Relaxed structures: In0.5625Ga0.4375As/In0.5625Ga0.4375P on InP(001)

Each layer is strained to the substrate's lattice, and an alloy is one quasirandom cell.

A superlattice of the two layers (As24Ga22In26P24), relaxed in r2SCAN:
96
Lattice="8.3226 0 0 0 8.3226 0 0 0 34.1474" pbc="T T T"
Ga 4.203 4.196 0.739
In 8.289 4.188 0.721
In 8.279 8.281 0.734
In 4.197 8.292 0.8
As 2.173 4.237 2.138
As 6.157 4.178 2.25
As 2.06 8.233 2.297
As 6.256 8.316 2.409
Ga 2.092 6.179 3.643
In 2.09 2.129 3.699
Ga 6.228 2.14 3.683
Ga 6.229 6.191 3.687
As 0.005 6.135 5.023
As 4.153 6.151 5.041
As 8.209 2.184 5.139
As 4.272 2.174 5.159
Ga 4.194 4.201 6.546
Ga 8.287 4.199 6.542
In 4.194 8.286 6.566
In 8.281 8.284 6.565
As 2.079 4.168 7.859
As 6.242 4.269 7.975
As 2.086 0.008 8.075
As 6.227 8.217 8.188
In 2.101 2.155 9.546
In 2.098 6.182 9.543
Ga 6.231 6.18 9.544
In 6.229 2.143 9.551
As 4.273 6.121 11.041
As 8.217 6.217 10.975
As 0.006 2.087 11.092
As 4.164 2.206 11.16
In 4.198 8.289 12.538
Ga 4.208 4.201 12.593
In 8.29 4.191 12.609
In 8.278 8.276 12.6
As 2.188 4.273 14.007
As 6.146 4.158 14.127
As 2.106 8.205 14.092
As 6.204 0.012 14.211
In 2.123 2.104 15.494
Ga 2.132 6.211 15.514
Ga 6.202 6.221 15.508
Ga 6.191 2.11 15.556
As 8.317 6.234 16.795
As 8.236 2.077 16.908
As 4.181 6.164 16.942
As 4.239 2.167 17.054
Ga 4.198 4.203 18.445
In 8.294 4.196 18.413
In 8.286 8.277 18.445
In 4.193 8.289 18.494
P 2.175 4.253 19.739
P 6.156 4.181 19.84
P 2.067 8.224 19.903
P 6.25 8.315 20.003
Ga 2.097 6.181 21.147
In 2.093 2.133 21.192
Ga 6.227 2.144 21.184
Ga 6.227 6.191 21.182
P 0.003 6.13 22.415
P 4.158 6.146 22.439
P 4.276 2.181 22.549
P 8.206 2.191 22.525
Ga 4.196 4.201 23.83
Ga 8.285 4.199 23.822
In 8.281 8.285 23.849
In 4.196 8.288 23.853
P 2.078 4.164 25.043
P 2.086 0.008 25.249
P 6.243 4.273 25.16
P 6.228 8.214 25.365
In 2.097 2.15 26.62
In 6.23 2.141 26.628
In 2.094 6.183 26.611
Ga 6.231 6.182 26.617
P 8.212 6.219 27.944
P 4.274 6.118 28.006
P 0.005 2.088 28.064
P 4.161 2.205 28.126
In 4.197 8.286 29.407
Ga 4.204 4.2 29.45
In 8.289 4.194 29.47
In 8.279 8.277 29.463
P 2.191 4.277 30.765
P 6.139 4.16 30.876
P 2.105 8.202 30.854
P 6.206 0.005 30.967
In 2.123 2.106 32.15
Ga 6.193 2.111 32.197
Ga 2.129 6.21 32.162
Ga 6.201 6.215 32.163
P 8.314 6.226 33.352
P 8.225 2.082 33.451
P 4.18 6.159 33.499
P 4.253 2.168 33.598
